Relaxed structures: F-43m ZnS(110) on Immm LiC(112)

5 cells of ZnS(110) on 4 of LiC(112), with [1-11] along [20-1]; the film is strained by −3.0% and −4.9% in the plane and +3.2% along its normal. The learned potential PET-MAD placed the film on the substrate, for up to three pairs of terminations. DFT then relaxed up to 6 Å on each side of the interface, with the rest of the substrate held and the rest of the film rigid, and the same atoms of each slab alone.

The interface (80 C, 80 Li, 50 S and 50 Zn atoms), relaxed in r2SCAN+rVV10:
260
Lattice="-6.737 5.8591 0 -9.3109 -5.8591 0 0 0 51.2" pbc="T T F"
C -9.338 -2.676 6.564
C -5.327 -2.676 6.564
C -8.052 3.183 6.564
C -4.04 3.183 6.564
Li -11.23 -3.574 6.707
Li -7.218 -3.574 6.707
Li -9.943 2.285 6.707
Li -5.932 2.285 6.707
Li -14.63 -0.932 6.833
Li -10.618 -0.932 6.833
Li -6.606 -0.932 6.833
Li -2.594 -0.932 6.833
C -12.557 -1.785 6.93
C -8.545 -1.785 6.93
C -4.533 -1.785 6.93
C -7.258 4.075 6.93
C -14.44 0.654 8.318
C -10.428 0.654 8.318
C -6.416 0.654 8.318
C -2.404 0.654 8.318
Li -12.368 -0.384 8.593
Li -8.356 -0.384 8.593
Li -4.344 -0.384 8.593
Li -7.069 5.475 8.593
Li -9.086 -3.311 8.692
Li -11.811 2.548 8.692
Li -7.799 2.548 8.692
Li -3.787 2.548 8.692
C -11.019 -4.37 8.929
C -7.007 -4.37 8.929
C -9.732 1.489 8.929
C -5.72 1.489 8.929
C -12.872 -1.884 10.369
C -8.86 -1.884 10.369
C -4.848 -1.884 10.369
C -7.573 3.975 10.369
Li -10.775 -2.936 10.575
Li -6.763 -2.937 10.575
Li -14.207 0.016 10.645
Li -10.195 0.016 10.645
Li -6.183 0.016 10.645
Li -2.171 0.016 10.645
Li -9.488 2.923 10.575
Li -5.476 2.923 10.575
C -12.112 -1.021 10.853
C -8.1 -1.021 10.853
C -4.088 -1.021 10.853
C -6.813 4.838 10.853
C -7.248 -4.423 12.308
C -9.973 1.436 12.308
C -5.961 1.436 12.308
C -1.949 1.436 12.308
Li -9.162 -5.465 12.52
Li -11.887 0.395 12.52
Li -7.875 0.395 12.52
Li -3.863 0.395 12.52
Li -12.608 -2.518 12.605
Li -8.595 -2.518 12.605
Li -4.583 -2.518 12.605
Li -7.309 3.341 12.605
C -10.509 -3.56 12.817
C -6.498 -3.56 12.817
C -9.223 2.299 12.817
C -5.211 2.299 12.817
C -12.386 -1.105 14.262
C -8.374 -1.105 14.262
C -4.363 -1.105 14.262
C -7.087 4.754 14.262
Li -10.289 -2.146 14.474
Li -6.277 -2.146 14.474
Li -9.002 3.713 14.474
Li -4.989 3.713 14.474
Li -13.734 0.8 14.559
Li -9.722 0.8 14.559
Li -5.71 0.8 14.559
Li -1.698 0.8 14.559
C -15.648 -0.241 14.77
C -11.636 -0.241 14.77
C -7.624 -0.241 14.77
C -3.612 -0.241 14.77
C -10.788 -3.646 16.216
C -6.776 -3.646 16.216
C -9.501 2.214 16.216
C -5.489 2.214 16.216
Li -8.69 -4.687 16.428
Li -11.415 1.172 16.428
Li -7.403 1.172 16.428
Li -3.391 1.172 16.428
Li -12.135 -1.741 16.512
Li -8.123 -1.741 16.512
Li -4.111 -1.741 16.512
Li -6.836 4.118 16.512
C -10.037 -2.782 16.724
C -6.025 -2.782 16.724
C -8.75 3.077 16.724
C -4.738 3.077 16.724
C -11.914 -0.327 18.17
C -7.902 -0.327 18.17
C -3.89 -0.327 18.17
C -6.615 5.532 18.17
Li -13.828 -1.369 18.381
Li -9.816 -1.369 18.381
Li -5.804 -1.369 18.381
Li -8.529 4.49 18.381
Li -10.536 -4.282 18.466
Li -13.261 1.578 18.466
Li -9.249 1.578 18.466
Li -5.237 1.578 18.466
C -15.175 0.536 18.678
C -11.163 0.536 18.678
C -7.151 0.536 18.678
C -3.139 0.536 18.678
C -6.316 -2.877 20.107
C -9.008 2.994 20.14
C -10.346 -2.888 20.172
C -5.025 2.961 20.155
Li -10.925 1.969 20.326
Li -8.243 -3.893 20.351
Li -7.635 -0.958 20.413
Li -11.626 -0.939 20.401
Li -6.951 1.921 20.357
Li -2.923 1.926 20.375
Li -6.369 4.91 20.44
C -13.564 -1.99 20.534
Li -3.652 -0.953 20.456
C -9.566 -1.999 20.577
C -5.542 -2.007 20.559
C -8.273 3.858 20.665
C -11.333 0.574 22.034
C -8.754 -5.338 22.088
Li -13.351 -0.463 22.092
C -7.411 0.448 22.123
Li -9.331 -0.57 22.177
C -3.472 0.399 22.198
Li -6.061 -3.46 22.333
Li -5.436 -0.679 22.313
Li -1.324 -0.573 22.318
Li -4.839 2.277 22.317
Li -10.148 -3.493 22.524
Li -8.707 2.466 22.498
C -7.976 -4.528 22.636
C -10.634 1.363 22.713
C -2.768 1.218 22.833
C -6.803 1.233 22.884
C -4.611 3.81 23.689
C -5.862 -2.066 23.896
C -9.521 -1.834 23.879
C -13.029 -1.243 24.004
Li -11.202 -0.403 24.111
C -8.324 3.986 24.146
Li -14.946 -0.181 24.317
Li -6.372 2.824 24.276
Li -7.608 -0.574 24.435
Li -10.459 2.807 24.388
Li -7.723 -3.284 24.467
Li -12.239 -3.132 24.648
Li -2.94 -0.203 24.562
C -10.113 -2.53 24.732
C -7.632 4.554 25.017
C -5.745 -2.042 25.135
S -8.112 -4.618 26.578
Zn -9.764 -2.997 26.714
Zn -6.607 5.009 26.723
S -3.839 0.141 26.755
S -9.84 2.468 26.761
S -4.729 3.623 26.83
Zn -4.919 -1.936 26.918
S -8.713 -0.926 26.87
Zn -10.37 0.43 27.439
Zn -5.356 1.609 27.447
Zn -7.072 -4.31 28.636
S -11.03 -3.344 28.67
Zn -2.671 0.426 28.735
Zn -8.683 2.799 28.732
Zn -12.899 -2.005 28.79
S -7.669 4.826 28.764
S -6.033 -2.267 28.869
Zn -7.768 -0.817 28.925
S -12.021 0.104 28.88
S -6.93 1.307 28.968
S -8.148 -4.556 30.715
Zn -9.948 -3.15 30.728
S -3.871 0.139 30.721
Zn -4.825 -1.946 30.794
S -9.032 -1.058 30.812
Zn -10.776 0.418 30.799
Zn -5.64 1.575 30.846
S -9.799 2.475 30.751
S -4.732 3.65 30.782
Zn -6.515 5.085 30.759
Zn -6.972 -4.294 32.73
S -11.112 -3.389 32.729
S -6.04 -2.217 32.729
Zn -12.877 -1.951 32.73
Zn -7.805 -0.779 32.73
S -11.945 0.127 32.729
Zn -2.733 0.393 32.73
S -6.873 1.298 32.729
Zn -8.638 2.737 32.73
S -7.705 4.814 32.729
S -8.16 -4.561 34.688
Zn -9.925 -3.122 34.689
Zn -4.853 -1.951 34.689
S -8.992 -1.045 34.688
S -3.921 0.127 34.688
Zn -10.757 0.393 34.689
Zn -5.686 1.565 34.689
S -9.825 2.47 34.688
S -4.753 3.642 34.688
Zn -6.518 5.08 34.689
Zn -6.972 -4.294 36.648
S -11.112 -3.389 36.648
S -6.04 -2.217 36.648
Zn -12.877 -1.951 36.648
Zn -7.805 -0.779 36.648
S -11.945 0.127 36.648
Zn -2.733 0.393 36.648
S -6.873 1.298 36.648
Zn -8.638 2.737 36.648
S -7.705 4.814 36.648
S -8.16 -4.561 38.607
Zn -9.925 -3.122 38.607
Zn -4.853 -1.951 38.607
S -8.992 -1.045 38.607
S -3.921 0.127 38.607
Zn -10.757 0.393 38.607
Zn -5.686 1.565 38.607
S -9.825 2.47 38.607
S -4.753 3.642 38.607
Zn -6.518 5.08 38.607
Zn -6.955 -4.293 40.53
Zn -12.86 -1.949 40.53
Zn -7.788 -0.777 40.53
Zn -2.716 0.394 40.53
Zn -8.62 2.738 40.53
S -11.087 -3.386 40.591
S -6.015 -2.214 40.591
S -11.919 0.13 40.591
S -6.848 1.301 40.591
S -7.68 4.817 40.591
S -8.168 -4.566 42.475
S -9.001 -1.05 42.475
S -3.929 0.122 42.475
S -9.833 2.465 42.475
S -4.761 3.637 42.475
Zn -9.946 -3.129 42.623
Zn -4.874 -1.957 42.623
Zn -10.778 0.387 42.623
Zn -5.707 1.558 42.623
Zn -6.539 5.074 42.623
Zn -12.505 -1.869 44.039
Zn -7.433 -0.697 44.039
Zn -2.361 0.474 44.039
Zn -13.337 1.646 44.039
Zn -8.265 2.818 44.039
S -10.998 -3.367 44.652
S -5.926 -2.196 44.652
S -11.831 0.148 44.652
S -6.759 1.32 44.652
S -7.591 4.835 44.652

The strained slab of F-43m ZnS(110) alone (50 S and 50 Zn atoms), relaxed in r2SCAN+rVV10:
100
Lattice="-6.737 5.8591 0 -9.3109 -5.8591 0 0 0 32" pbc="T T F"
S -8.041 -4.53 7.002
S -8.873 -1.014 7.002
S -3.801 0.158 7.002
S -9.706 2.501 7.002
S -4.634 3.673 7.002
Zn -9.56 -3.033 7.614
Zn -4.488 -1.861 7.614
Zn -10.393 0.482 7.614
Zn -5.321 1.654 7.614
Zn -6.154 5.17 7.614
Zn -6.996 -4.293 9.039
Zn -12.9 -1.949 9.039
Zn -7.829 -0.778 9.039
Zn -2.757 0.394 9.039
Zn -8.661 2.738 9.039
S -11.12 -3.386 9.189
S -6.048 -2.214 9.189
S -11.952 0.13 9.189
S -6.88 1.301 9.189
S -7.713 4.817 9.189
S -8.133 -4.552 11.076
Zn -9.908 -3.115 11.135
Zn -4.836 -1.943 11.135
S -8.965 -1.037 11.076
S -3.894 0.135 11.076
Zn -10.741 0.4 11.135
Zn -5.669 1.572 11.135
S -9.798 2.479 11.076
S -4.726 3.651 11.076
Zn -6.501 5.088 11.135
Zn -6.973 -4.294 13.062
S -11.113 -3.388 13.062
S -6.041 -2.216 13.062
Zn -12.878 -1.95 13.062
Zn -7.806 -0.778 13.062
S -11.945 0.127 13.062
Zn -2.734 0.394 13.062
S -6.874 1.299 13.062
Zn -8.639 2.737 13.062
S -7.706 4.815 13.062
S -8.161 -4.56 15.021
Zn -9.925 -3.122 15.021
Zn -4.854 -1.95 15.021
S -8.993 -1.045 15.021
S -3.921 0.127 15.021
Zn -10.758 0.394 15.021
Zn -5.686 1.565 15.021
S -9.826 2.471 15.021
S -4.754 3.643 15.021
Zn -6.519 5.081 15.021
Zn -6.973 -4.294 16.98
S -11.113 -3.388 16.98
S -6.041 -2.216 16.98
Zn -12.878 -1.95 16.98
Zn -7.806 -0.778 16.98
S -11.945 0.127 16.98
Zn -2.734 0.394 16.98
S -6.874 1.299 16.98
Zn -8.639 2.737 16.98
S -7.706 4.815 16.98
S -8.161 -4.56 18.939
Zn -9.925 -3.122 18.939
Zn -4.854 -1.95 18.939
S -8.993 -1.045 18.939
S -3.921 0.127 18.939
Zn -10.758 0.394 18.939
Zn -5.686 1.565 18.939
S -9.826 2.471 18.939
S -4.754 3.643 18.939
Zn -6.519 5.081 18.939
Zn -6.956 -4.292 20.862
S -11.088 -3.385 20.924
S -6.016 -2.213 20.924
Zn -12.861 -1.949 20.862
Zn -7.789 -0.777 20.862
S -11.92 0.13 20.924
Zn -2.717 0.395 20.862
S -6.849 1.302 20.924
Zn -8.621 2.739 20.862
S -7.681 4.817 20.924
S -8.169 -4.565 22.807
S -9.001 -1.05 22.807
S -3.93 0.122 22.807
S -9.834 2.466 22.807
S -4.762 3.638 22.807
Zn -9.947 -3.128 22.955
Zn -4.875 -1.956 22.955
Zn -10.779 0.387 22.955
Zn -5.708 1.559 22.955
Zn -6.54 5.074 22.955
Zn -12.505 -1.868 24.371
Zn -7.434 -0.697 24.371
Zn -2.362 0.475 24.371
Zn -13.338 1.647 24.371
Zn -8.266 2.819 24.371
S -10.999 -3.367 24.984
S -5.927 -2.195 24.984
S -11.832 0.149 24.984
S -6.76 1.321 24.984
S -7.592 4.836 24.984
